Relaxed surfaces of FeNiBiSbS2 (P21)

Miller indices refer to the conventional cell with roughly a = 5.9 Å, b = 5.9 Å, c = 5.9 Å, beta = 90.4°. A slab's termination, or an adsorbate's site, needn't be the most stable one. Unless it was free, the lattice is the bulk crystal's, which may come from another functional.

A (001) slab (8 Bi, 8 Fe, 8 Ni, 16 S and 8 Sb atoms), relaxed in RPBE:
48
Lattice="5.9986 0 0 0 12.055 0 0 0 25.0585" pbc="T T F"
Sb 4.975 5.168 7.224
Sb 4.975 11.196 7.224
S 2.083 3.868 7.456
S 2.083 9.895 7.456
Ni 0.13 2.949 7.98
Ni 0.13 8.977 7.98
Fe 2.809 5.738 8.457
Fe 2.809 11.765 8.457
S 0.66 0.695 8.607
S 0.66 6.722 8.607
Bi 3.746 2.178 8.692
Bi 3.746 8.205 8.692
Bi 0.915 3.916 10.298
S 3.862 5.372 10.326
Bi 0.915 9.943 10.298
S 3.862 11.399 10.326
Fe 5.896 0.239 10.904
Fe 5.896 6.267 10.904
Ni 3.28 3.135 11.256
Ni 3.28 9.163 11.256
Sb 2.261 0.762 11.823
S 5.339 2.243 11.751
Sb 2.261 6.79 11.823
S 5.339 8.27 11.751
Sb 5.261 5.349 13.235
Sb 5.261 11.376 13.235
S 2.34 3.868 13.308
S 2.34 9.895 13.308
Ni 0.28 2.976 13.803
Ni 0.28 9.003 13.803
Fe 2.897 5.872 14.155
Fe 2.897 11.899 14.155
S 0.863 0.739 14.733
S 0.863 6.766 14.733
Bi 3.914 2.195 14.76
Bi 3.914 8.223 14.76
Bi 0.747 3.933 16.367
Bi 0.747 9.96 16.367
S 3.659 5.416 16.452
S 3.659 11.444 16.452
Fe 5.809 0.373 16.601
Fe 5.809 6.401 16.601
Ni 3.129 3.162 17.079
Ni 3.129 9.189 17.079
S 5.082 2.243 17.603
S 5.082 8.271 17.603
Sb 1.976 0.942 17.835
Sb 1.976 6.97 17.835

A (001) slab with H added as an adsorbate (8 Bi, 8 Fe, 1 H, 8 Ni, 16 S and 8 Sb atoms), relaxed in RPBE with the first 32 atoms held:
49
Lattice="5.9986 0 0 0 12.055 0 0 0 25.0585" pbc="T T F"
Sb 4.975 5.168 5.974
Sb 4.975 11.196 5.974
S 2.083 3.868 6.206
S 2.083 9.895 6.206
Ni 0.13 2.949 6.73
Ni 0.13 8.977 6.73
Fe 2.809 5.738 7.207
Fe 2.809 11.765 7.207
S 0.66 0.695 7.357
Bi 3.746 2.178 7.442
S 0.66 6.722 7.357
Bi 3.746 8.205 7.442
Bi 0.915 3.916 9.048
Bi 0.915 9.943 9.048
S 3.862 5.372 9.076
S 3.862 11.399 9.076
Fe 5.896 0.239 9.654
Fe 5.896 6.267 9.654
Ni 3.28 3.135 10.006
Ni 3.28 9.163 10.006
S 5.339 2.243 10.501
S 5.339 8.27 10.501
Sb 2.261 0.762 10.573
Sb 2.261 6.79 10.573
Sb 5.261 5.349 11.985
Sb 5.261 11.376 11.985
S 2.34 3.868 12.058
S 2.34 9.895 12.058
Ni 0.28 2.976 12.553
Ni 0.28 9.003 12.553
Fe 2.897 5.872 12.905
Fe 2.897 11.899 12.905
S 0.84 0.708 13.511
Bi 3.898 2.213 13.512
S 0.872 6.782 13.473
Bi 3.921 8.22 13.512
Bi 0.758 3.934 15.123
Bi 0.749 9.975 15.107
S 3.671 11.498 15.131
S 3.671 5.432 15.205
Fe 5.813 6.417 15.329
Fe 5.841 0.386 15.53
Ni 3.169 3.198 15.823
Ni 3.141 9.216 15.815
S 5.09 8.292 16.347
S 5.099 2.28 16.405
Sb 2.08 0.963 16.645
Sb 1.977 6.998 16.571
H 5.867 11.646 16.835

A (001) slab with H added as an adsorbate (8 Bi, 8 Fe, 1 H, 8 Ni, 16 S and 8 Sb atoms), relaxed in RPBE with the first 32 atoms held:
49
Lattice="5.9986 0 0 0 12.055 0 0 0 25.0585" pbc="T T F"
Sb 4.975 5.168 5.974
Sb 4.975 11.196 5.974
S 2.083 3.868 6.206
S 2.083 9.895 6.206
Ni 0.13 2.949 6.73
Ni 0.13 8.977 6.73
Fe 2.809 5.738 7.207
Fe 2.809 11.765 7.207
S 0.66 0.695 7.357
Bi 3.746 2.178 7.442
S 0.66 6.722 7.357
Bi 3.746 8.205 7.442
Bi 0.915 3.916 9.048
Bi 0.915 9.943 9.048
S 3.862 5.372 9.076
S 3.862 11.399 9.076
Fe 5.896 0.239 9.654
Fe 5.896 6.267 9.654
Ni 3.28 3.135 10.006
Ni 3.28 9.163 10.006
S 5.339 2.243 10.501
S 5.339 8.27 10.501
Sb 2.261 0.762 10.573
Sb 2.261 6.79 10.573
Sb 5.261 5.349 11.985
Sb 5.261 11.376 11.985
S 2.34 3.868 12.058
S 2.34 9.895 12.058
Ni 0.28 2.976 12.553
Ni 0.28 9.003 12.553
Fe 2.897 5.872 12.905
Fe 2.897 11.899 12.905
S 0.862 0.733 13.489
Bi 3.915 2.191 13.499
S 0.836 6.732 13.491
Bi 3.928 8.235 13.477
Bi 0.783 3.91 15.125
Bi 0.792 9.978 15.115
S 3.765 5.411 15.159
S 3.695 11.436 15.177
Fe 5.852 0.356 15.382
Fe 5.844 6.376 15.455
Ni 3.179 3.146 15.833
Ni 3.206 9.225 15.84
S 5.126 2.231 16.37
Sb 2.105 6.985 16.42
S 5.15 8.287 16.418
Sb 2.02 0.935 16.6
H 2.455 6.541 18.065

A (001) slab with H added as an adsorbate (8 Bi, 8 Fe, 1 H, 8 Ni, 16 S and 8 Sb atoms), relaxed in RPBE with the first 32 atoms held:
49
Lattice="5.9986 0 0 0 12.055 0 0 0 25.0585" pbc="T T F"
Sb 4.975 5.168 5.974
Sb 4.975 11.196 5.974
S 2.083 3.868 6.206
S 2.083 9.895 6.206
Ni 0.13 2.949 6.73
Ni 0.13 8.977 6.73
Fe 2.809 5.738 7.207
Fe 2.809 11.765 7.207
S 0.66 0.695 7.357
Bi 3.746 2.178 7.442
S 0.66 6.722 7.357
Bi 3.746 8.205 7.442
Bi 0.915 3.916 9.048
Bi 0.915 9.943 9.048
S 3.862 5.372 9.076
S 3.862 11.399 9.076
Fe 5.896 0.239 9.654
Fe 5.896 6.267 9.654
Ni 3.28 3.135 10.006
Ni 3.28 9.163 10.006
S 5.339 2.243 10.501
S 5.339 8.27 10.501
Sb 2.261 0.762 10.573
Sb 2.261 6.79 10.573
Sb 5.261 5.349 11.985
Sb 5.261 11.376 11.985
S 2.34 3.868 12.058
S 2.34 9.895 12.058
Ni 0.28 2.976 12.553
Ni 0.28 9.003 12.553
Fe 2.897 5.872 12.905
Fe 2.897 11.899 12.905
S 0.873 0.754 13.47
S 0.869 6.763 13.485
Bi 3.92 8.215 13.504
Bi 3.885 2.228 13.577
Bi 0.742 3.923 15.128
Bi 0.767 9.982 15.099
S 3.693 11.446 15.15
S 3.661 5.445 15.21
Fe 5.857 0.421 15.363
Fe 5.819 6.412 15.357
Ni 3.156 9.209 15.816
Ni 3.097 3.142 15.945
S 5.106 8.294 16.346
S 5.124 2.231 16.431
Sb 1.996 6.99 16.574
Sb 2.039 0.879 16.659
H 2.357 3.456 17.236

A (001) slab (8 Bi, 8 Fe, 8 Ni, 16 S and 8 Sb atoms), relaxed in r2SCAN+rVV10:
48
Lattice="6.0234 0 0 0 11.9899 0 0 0 25.0508" pbc="T T F"
Sb 5.088 5.161 7.116
Sb 5.088 11.156 7.116
S 2.113 3.762 7.216
S 2.113 9.756 7.216
Ni 0.13 3.009 7.942
Ni 0.13 9.004 7.942
Fe 2.737 5.695 8.285
Fe 2.737 11.689 8.285
S 0.609 0.779 8.508
S 0.609 6.774 8.508
Bi 3.776 2.274 8.601
Bi 3.776 8.269 8.601
Bi 0.902 3.863 10.253
Bi 0.902 9.858 10.253
S 3.834 5.327 10.371
S 3.834 11.322 10.371
Fe 5.968 0.36 10.856
Fe 5.968 6.355 10.856
Ni 3.26 3.166 11.162
Ni 3.26 9.161 11.162
Sb 2.354 0.837 11.772
S 5.335 2.39 11.806
Sb 2.354 6.832 11.772
S 5.335 8.385 11.806
S 2.324 3.81 13.244
S 2.324 9.805 13.244
Sb 5.366 5.363 13.279
Sb 5.366 11.358 13.279
Ni 0.248 3.034 13.889
Ni 0.248 9.028 13.889
Fe 2.956 5.84 14.195
Fe 2.956 11.834 14.195
S 0.822 0.872 14.68
S 0.822 6.867 14.68
Bi 3.914 2.337 14.798
Bi 3.914 8.332 14.798
Bi 0.764 3.926 16.45
S 3.62 5.421 16.543
Bi 0.764 9.921 16.45
S 3.62 11.416 16.543
Fe 5.749 0.505 16.766
Fe 5.749 6.5 16.766
Ni 3.141 3.191 17.109
Ni 3.141 9.186 17.109
S 5.125 2.438 17.835
S 5.125 8.433 17.835
Sb 2.077 1.039 17.935
Sb 2.077 7.034 17.935

A (001) slab (8 Bi, 8 Fe, 8 Ni, 16 S and 8 Sb atoms), relaxed in r2SCAN+rVV10:
48
Lattice="6.0234 0 0 0 11.9899 0 0 0 25.0644" pbc="T T F"
Bi 0.981 3.89 7.122
Bi 0.981 9.885 7.122
S 3.844 5.251 7.412
S 3.844 11.246 7.412
Fe 5.834 0.261 7.973
Fe 5.834 6.255 7.973
Ni 3.198 3.252 8.333
Ni 3.198 9.247 8.333
Sb 2.307 0.868 8.63
S 5.331 2.436 8.646
Sb 2.307 6.863 8.63
S 5.331 8.431 8.646
S 2.161 3.873 10.323
Sb 5.182 5.347 10.293
S 2.161 9.868 10.323
Sb 5.182 11.342 10.293
Ni 0.083 3.035 10.854
Ni 0.083 9.03 10.854
Fe 2.786 5.918 11.173
Fe 2.786 11.913 11.173
S 0.65 0.862 11.717
S 0.65 6.857 11.717
Bi 3.746 2.376 11.794
Bi 3.746 8.371 11.794
Bi 0.735 3.926 13.27
S 3.662 5.44 13.348
Bi 0.735 9.921 13.27
S 3.662 11.435 13.348
Fe 5.798 0.384 13.892
Fe 5.798 6.379 13.892
Ni 3.094 3.267 14.21
Ni 3.094 9.262 14.21
S 5.172 2.429 14.742
S 5.172 8.424 14.742
Sb 2.17 0.955 14.771
Sb 2.17 6.95 14.771
S 2.319 3.866 16.419
Sb 5.319 5.434 16.434
S 2.319 9.861 16.419
Sb 5.319 11.429 16.434
Ni 0.186 3.05 16.732
Ni 0.186 9.045 16.732
Fe 2.823 0.047 17.092
Fe 2.823 6.042 17.092
S 0.832 1.051 17.653
S 0.832 7.046 17.653
Bi 3.993 2.412 17.943
Bi 3.993 8.407 17.943

A (100) slab (8 Bi, 8 Fe, 8 Ni, 16 S and 8 Sb atoms), relaxed in r2SCAN+rVV10 with the first 24 atoms held:
48
Lattice="6.0234 0 0 0 12.0248 0 0 0 24.9763" pbc="T T F"
S 0.711 2.097 10.294
Sb 2.248 5.207 10.27
S 0.711 8.11 10.294
Sb 2.248 11.219 10.27
Fe 5.886 4.26 10.788
Fe 5.886 10.273 10.788
Fe 2.874 1.548 11.233
Fe 2.874 7.56 11.233
S 3.722 3.711 11.728
S 3.722 9.723 11.728
Sb 5.259 0.601 11.752
Sb 5.259 6.614 11.752
Bi 0.801 3.576 13.224
Bi 0.801 9.588 13.224
S 2.246 0.612 13.288
S 2.246 6.624 13.288
Ni 3.148 4.545 13.918
Ni 3.148 10.557 13.918
Ni 0.137 1.161 14.098
Ni 0.137 7.174 14.098
S 5.258 5.094 14.728
S 5.258 11.107 14.728
Bi 3.813 2.13 14.792
Bi 3.813 8.143 14.792
Bi 0.89 3.423 7.101
Bi 0.89 9.436 7.101
S 2.192 0.486 7.334
S 2.192 6.499 7.334
Ni 3.106 4.575 8.044
Ni 3.106 10.587 8.044
Ni 0.263 1.167 8.259
Ni 0.263 7.179 8.259
S 5.318 5.08 8.534
S 5.318 11.093 8.534
Bi 3.833 2.125 8.56
Bi 3.833 8.138 8.56
Sb 2.266 5.003 16.418
Sb 2.266 11.015 16.418
S 0.708 1.917 16.495
S 0.708 7.929 16.495
Fe 5.864 4.113 16.74
Fe 5.864 10.126 16.74
Fe 2.903 1.393 17.184
Fe 2.903 7.406 17.184
S 3.803 3.429 17.636
S 3.803 9.441 17.636
Sb 5.23 0.359 17.889
Sb 5.23 6.371 17.889

A (010) slab (8 Bi, 8 Fe, 8 Ni, 16 S and 8 Sb atoms), relaxed in r2SCAN+rVV10 with the first 24 atoms held:
48
Lattice="8.4179 0 0 -0.0249 8.5624 0 0 0 25.0617" pbc="T T F"
S 2.123 1.091 10.242
Sb 3.175 4.262 10.243
S 6.319 5.372 10.242
Sb 7.371 8.543 10.243
Fe 5.513 3.263 10.869
Fe 1.292 7.544 10.869
Ni 1.111 3.013 11.144
Ni 5.308 7.295 11.144
S 7.384 2.07 11.718
S 3.163 6.351 11.718
Bi 4.26 1.065 11.808
Bi 0.038 5.346 11.808
Sb 1.022 0.019 13.255
S 2.074 3.191 13.253
Sb 5.218 4.301 13.255
S 6.27 7.472 13.253
Fe 7.101 1.019 13.881
Fe 2.88 5.3 13.881
Ni 3.085 1.268 14.155
Ni 7.282 5.549 14.155
S 5.23 2.212 14.729
S 1.009 6.493 14.729
Bi 8.355 3.216 14.82
Bi 4.133 7.497 14.82
Sb 1.166 0.262 7.155
S 2.256 3.228 7.179
Sb 5.363 4.544 7.155
S 6.453 7.509 7.179
Fe 7.107 1.016 7.893
Fe 2.885 5.297 7.893
Ni 3.11 1.428 8.257
Ni 7.307 5.709 8.257
S 5.276 2.345 8.571
Bi 0.038 3.313 8.611
S 1.054 6.626 8.571
Bi 4.235 7.594 8.611
S 2.225 1.228 16.448
S 6.421 5.509 16.448
Sb 7.393 0.074 16.508
Sb 3.172 4.356 16.508
Fe 5.633 3.306 16.797
Fe 1.412 7.587 16.797
Ni 1.081 3.135 17.094
Ni 5.278 7.417 17.094
S 7.51 2.271 17.753
S 3.288 6.552 17.753
Bi 4.389 1.183 18.028
Bi 0.168 5.464 18.028

A (10-2) slab (16 Bi, 16 Fe, 16 Ni, 32 S and 16 Sb atoms), relaxed in r2SCAN+rVV10:
96
Lattice="6.0234 0 0 0 26.6421 0 0 0 25.2114" pbc="T T F"
Bi 1.153 4.256 7.815
Bi 1.153 17.577 7.815
Sb 3.31 1.116 8.094
S 0.535 7.852 8.066
Sb 3.31 14.437 8.094
S 0.535 21.173 8.066
S 4.093 5.415 8.233
S 4.093 18.736 8.233
S 2.062 10.956 8.269
S 2.062 24.277 8.269
Fe 2.293 6.617 8.502
Ni 0.089 9.947 8.52
Fe 2.293 19.938 8.502
Ni 0.089 23.268 8.52
Sb 5.123 12.212 8.711
Sb 5.123 25.533 8.711
Bi 3.699 8.976 8.849
Bi 3.699 22.297 8.849
S 5.243 2.473 9.057
Ni 3.261 3.556 9.11
S 5.243 15.794 9.057
Ni 3.261 16.877 9.11
Fe 5.923 6.204 9.576
Fe 5.923 19.525 9.576
Fe 2.788 12.43 9.885
Fe 2.788 25.751 9.885
S 0.608 13 10.688
S 0.608 26.321 10.688
S 2.138 2.961 10.921
S 2.138 16.282 10.921
Sb 2.2 6.422 11.032
Bi 0.777 9.706 10.975
Sb 2.2 19.743 11.032
Bi 0.777 23.027 10.975
Ni 0.068 1.956 11.057
Ni 0.068 15.277 11.057
Sb 5.206 4.365 11.461
Ni 3.154 8.758 11.472
Sb 5.206 17.686 11.461
Ni 3.154 22.079 11.472
Bi 3.72 0.958 11.642
S 5.237 7.646 11.551
Bi 3.72 14.279 11.642
S 5.237 20.967 11.551
S 3.689 11.09 11.662
S 3.689 24.411 11.662
Fe 2.836 4.37 12.598
Fe 5.848 11.679 12.613
Fe 2.836 17.691 12.598
Fe 5.848 25 12.613
S 0.677 4.959 13.549
S 0.677 18.281 13.549
Bi 0.708 1.771 13.569
Bi 0.708 15.092 13.569
Ni 0.143 7.292 13.74
S 2.225 8.403 13.66
Ni 0.143 20.613 13.74
S 2.225 21.724 13.66
Sb 2.194 11.684 13.75
Sb 2.194 25.005 13.75
Ni 3.079 0.772 14.154
Bi 3.789 6.343 14.236
Sb 5.212 9.628 14.18
Ni 3.079 14.093 14.154
Bi 3.789 19.664 14.236
Sb 5.212 22.949 14.18
S 5.149 13.088 14.29
S 5.149 26.409 14.29
S 3.62 3.049 14.523
S 3.62 16.37 14.523
Fe 5.799 3.62 15.326
Fe 5.799 16.941 15.326
Fe 2.912 9.845 15.635
Fe 2.912 23.166 15.635
Ni 0.249 12.493 16.101
Ni 0.249 25.815 16.101
S 2.231 0.255 16.155
S 2.231 13.576 16.155
Bi 0.687 7.073 16.363
Bi 0.687 20.394 16.363
Sb 2.111 3.837 16.501
Sb 2.111 17.159 16.501
Ni 3.101 6.102 16.692
Fe 5.304 9.432 16.709
Ni 3.101 19.423 16.692
Fe 5.304 22.753 16.709
S 5.074 5.094 16.942
S 5.074 18.415 16.942
S 1.081 10.634 16.978
S 1.081 23.956 16.978
Sb 0.298 1.612 17.117
S 3.547 8.197 17.145
Sb 0.298 14.933 17.117
S 3.547 21.519 17.145
Bi 4.165 11.793 17.396
Bi 4.165 25.114 17.396

A (110) slab (12 Bi, 12 Fe, 12 Ni, 24 S and 12 Sb atoms), relaxed in r2SCAN+rVV10 with the first 24 atoms held:
72
Lattice="10.3509 0 0 3.4849 9.8718 0 0 0 26.1791" pbc="T T F"
Sb 1.181 1.928 11.479
Bi 8.071 3.143 11.54
Sb 8.099 6.863 11.479
Bi 4.638 8.079 11.54
S 8.885 0.099 12.514
S 5.452 5.035 12.514
Fe 2.719 0.13 12.604
Bi 6.236 0.106 12.553
Bi 2.803 5.042 12.553
Fe 9.637 5.066 12.604
Ni 5.75 2.709 12.704
Ni 12.668 7.645 12.704
S 3.74 1.98 13.618
S 10.665 3.146 13.553
S 10.658 6.916 13.618
S 7.232 8.082 13.553
Fe 9.175 1.441 14.413
Fe 5.742 6.377 14.413
Sb 1.091 0.151 14.654
S 7.16 2.674 14.661
Ni 2.392 3.576 14.7
Sb 8.009 5.086 14.654
S 3.727 7.61 14.661
Ni 9.31 8.512 14.7
Sb 4.848 4.102 7.037
Sb 11.766 9.038 7.037
Bi 4.351 1.263 7.076
Bi 11.269 6.199 7.076
Bi 9.571 2.68 8.264
Bi 6.138 7.616 8.264
S 1.836 2.484 8.458
Fe 6.261 2.512 8.51
Fe 2.828 7.448 8.51
S 8.754 7.42 8.458
Ni 2.387 0.328 8.782
Ni 9.305 5.264 8.782
S 7.295 0.541 9.18
S 3.862 5.477 9.18
S 7.243 4.451 9.356
S 3.81 9.387 9.356
Fe 2.375 3.907 10.139
Fe 9.293 8.843 10.139
Ni 9.28 1.112 10.409
Ni 5.847 6.048 10.409
S 3.785 0.137 10.509
Sb 4.605 2.555 10.464
S 10.703 5.073 10.509
Sb 11.523 7.49 10.464
Sb 4.576 4.39 15.75
Sb 11.494 9.326 15.75
Bi 4.661 0.781 15.846
Bi 11.579 5.717 15.846
S 1.962 2.467 16.706
S 8.88 7.403 16.706
Ni 2.341 0.218 16.876
Bi 9.661 2.496 16.875
Ni 9.258 5.154 16.876
Bi 6.228 7.432 16.875
Fe 6.204 2.791 17.128
Fe 2.771 7.727 17.128
Fe 2.784 4.226 17.836
Fe 9.702 9.162 17.836
Ni 8.901 0.209 17.948
Ni 5.468 5.144 17.948
S 7.476 4.432 18.046
S 4.043 9.368 18.046
S 3.962 0.144 18.532
S 10.88 5.08 18.532
S 7.093 1.153 18.614
S 3.66 6.089 18.614
Sb 4.388 2.645 19.09
Sb 11.306 7.581 19.09

A (021) slab (16 Bi, 16 Fe, 16 Ni, 32 S and 16 Sb atoms), relaxed in r2SCAN+rVV10 with the first 44 atoms held:
96
Lattice="11.9899 0 0 0.2048 13.4475 0 0 0 25.1367" pbc="T T F"
S 5.343 6.436 10.826
S 11.338 6.436 10.826
S 3.73 3.028 10.882
S 9.725 3.028 10.882
Sb 5.368 9.72 10.9
Sb 11.363 9.72 10.9
Fe 5.801 4.115 11.04
Fe 11.795 4.115 11.04
Bi 3.947 13.102 10.956
Bi 9.942 13.102 10.956
Ni 3.032 10.66 11.437
Ni 9.027 10.66 11.437
Sb 0.729 1.715 11.541
Sb 6.724 1.715 11.541
Bi 2.253 5.11 11.592
Bi 8.248 5.11 11.592
S 2.367 8.406 11.557
S 8.362 8.406 11.557
S 0.857 11.695 11.56
S 6.852 11.695 11.56
Fe 0.297 7.882 12.521
Fe 6.292 7.882 12.521
Ni 3.065 1.583 12.615
Ni 9.06 1.583 12.615
S 5.241 1.061 13.519
S 11.236 1.061 13.519
Sb 5.266 4.345 13.592
Sb 11.261 4.345 13.592
Bi 3.845 7.728 13.649
Bi 9.84 7.728 13.649
S 3.832 11.101 13.575
S 9.827 11.101 13.575
Fe 5.903 12.187 13.733
Fe 11.898 12.187 13.733
Ni 2.93 5.285 14.129
Ni 8.925 5.285 14.129
S 2.265 3.031 14.249
S 8.26 3.031 14.249
Sb 0.832 9.788 14.234
Sb 6.827 9.788 14.234
S 0.754 6.321 14.252
S 6.749 6.321 14.252
Bi 2.355 13.183 14.284
Bi 8.35 13.183 14.284
S 5.774 11.625 7.916
S 11.769 11.625 7.916
Sb 4.867 1.796 8.016
Sb 10.862 1.796 8.016
Bi 3.109 5.14 8.015
Bi 9.104 5.14 8.015
S 3.976 8.351 8.26
S 9.97 8.351 8.26
Fe 5.92 9.471 8.42
Fe 11.915 9.471 8.42
Ni 4.007 12.717 8.401
Ni 10.002 12.717 8.401
S 2.114 0.585 8.634
S 8.109 0.585 8.634
Sb 1.022 7.126 8.791
Sb 7.017 7.126 8.791
Bi 2.531 10.491 8.799
Bi 8.526 10.491 8.799
Ni 2.685 2.722 8.942
Ni 8.68 2.722 8.942
S 0.571 3.55 8.973
S 6.566 3.55 8.973
Fe 0.29 13.244 9.526
Fe 6.284 13.244 9.526
Ni 3.248 6.949 9.984
Ni 9.243 6.949 9.984
Fe 0.188 2.515 15.261
Fe 6.183 2.515 15.261
Ni 3.055 9.632 15.417
Ni 9.05 9.632 15.417
Fe 5.652 6.693 16.248
Fe 11.647 6.693 16.248
S 3.534 5.807 16.261
S 9.529 5.807 16.261
Sb 5.419 12.577 16.388
Sb 11.414 12.577 16.388
Bi 3.739 2.49 16.539
Bi 9.734 2.49 16.539
S 5.013 8.937 16.479
S 11.008 8.937 16.479
Fe 0.644 10.397 16.65
Fe 6.639 10.397 16.65
Ni 3.093 13.389 16.696
Ni 9.087 13.389 16.696
S 0.895 0.939 16.852
S 6.89 0.939 16.852
S 2.57 11.25 17.039
S 8.565 11.25 17.039
Sb 0.223 4.314 17.204
Sb 6.218 4.314 17.204
Bi 1.996 7.749 17.221
Bi 7.991 7.749 17.221
